Relaxed structures: Im-3m Nb(110) on C2/m Nb2Se(001)

3 cells of Nb(110) on 1 of Nb2Se(001), with [001] along [010]; the film is strained by +4.0% and +0.1% in the plane and −2.9% along its normal. The learned potential PET-MAD placed the film on the substrate, for up to three pairs of terminations. DFT then relaxed up to 6 Å on each side of the interface, with the rest of the substrate held and the rest of the film rigid, and the same atoms of each slab alone.

The interface (31 Nb and 8 Se atoms), relaxed in r2SCAN+rVV10:
39
Lattice="3.4264 0 0 -1.7132 6.9977 0 0 0 40.32" pbc="T T F"
Se -0.004 1.234 6.598
Nb 1.709 3.225 6.818
Se -0.004 5.236 6.99
Nb 1.711 0.485 8.64
Nb -0.004 2.92 8.86
Nb 1.709 5.219 9.049
Nb 0 0.61 10.966
Nb 1.713 2.841 11.158
Nb 0 5.236 11.371
Se 1.713 0.57 12.956
Se 1.713 4.571 13.361
Nb 0 2.57 13.521
Nb 1.713 3.608 15.807
Se 0 1.607 15.968
Se 0 5.608 16.373
Nb 1.713 0.942 17.958
Nb 0 3.337 18.171
Nb 1.711 5.595 18.355
Nb 0.021 0.981 20.375
Nb 1.726 3.238 20.365
Nb 0.019 5.712 20.633
Se 1.725 0.933 22.578
Nb 0.01 3.001 22.634
Se 1.728 5.002 22.667
Nb 0.014 5.586 24.717
Nb 0.015 0.904 24.847
Nb 1.724 3.215 24.874
Nb 1.72 0.882 27.106
Nb 0.01 3.229 27.109
Nb 1.722 5.583 27.081
Nb 0.003 0.9 29.312
Nb 1.716 3.232 29.312
Nb 0.003 5.565 29.312
Nb 1.714 0.902 31.607
Nb 0 3.234 31.607
Nb 1.714 5.567 31.607
Nb -0.008 0.905 33.777
Nb 1.706 3.238 33.777
Nb -0.008 5.57 33.777

The slab of C2/m Nb2Se(001) alone (16 Nb and 8 Se atoms), relaxed in r2SCAN+rVV10:
24
Lattice="3.4264 0 0 -1.7132 6.9977 0 0 0 30.24" pbc="T T F"
Se -0.004 1.234 7.062
Nb 1.709 3.225 7.282
Se -0.004 5.236 7.454
Nb 1.711 0.485 9.104
Nb -0.004 2.92 9.325
Nb 1.709 5.219 9.513
Nb 0 0.61 11.43
Nb 1.713 2.841 11.622
Nb 0 5.236 11.835
Se 1.713 0.57 13.42
Se 1.713 4.571 13.825
Nb 0 2.57 13.985
Nb 1.713 3.608 16.272
Se 0 1.607 16.432
Se 0 5.608 16.837
Nb 1.713 0.942 18.422
Nb 0 3.337 18.635
Nb 1.715 5.586 18.825
Nb -0.003 1.004 20.764
Nb 1.712 3.283 20.908
Nb -0.001 5.727 21.129
Se 1.706 0.972 22.805
Nb 0 2.999 22.961
Se 1.714 4.963 23.2

The strained slab of Im-3m Nb(110) alone (15 Nb atoms), relaxed in r2SCAN+rVV10:
15
Lattice="3.4264 0 0 -1.7132 6.9977 0 0 0 22.4" pbc="T T F"
Nb -0.002 0.868 6.757
Nb 1.711 3.202 6.756
Nb -0.002 5.533 6.756
Nb 1.721 0.869 8.953
Nb 0.008 3.201 8.953
Nb 1.721 5.534 8.954
Nb 0.016 0.872 11.2
Nb 1.729 3.204 11.2
Nb 0.016 5.537 11.2
Nb 1.727 0.874 13.495
Nb 0.013 3.206 13.495
Nb 1.727 5.539 13.495
Nb 0.005 0.877 15.665
Nb 1.719 3.21 15.665
Nb 0.005 5.542 15.665
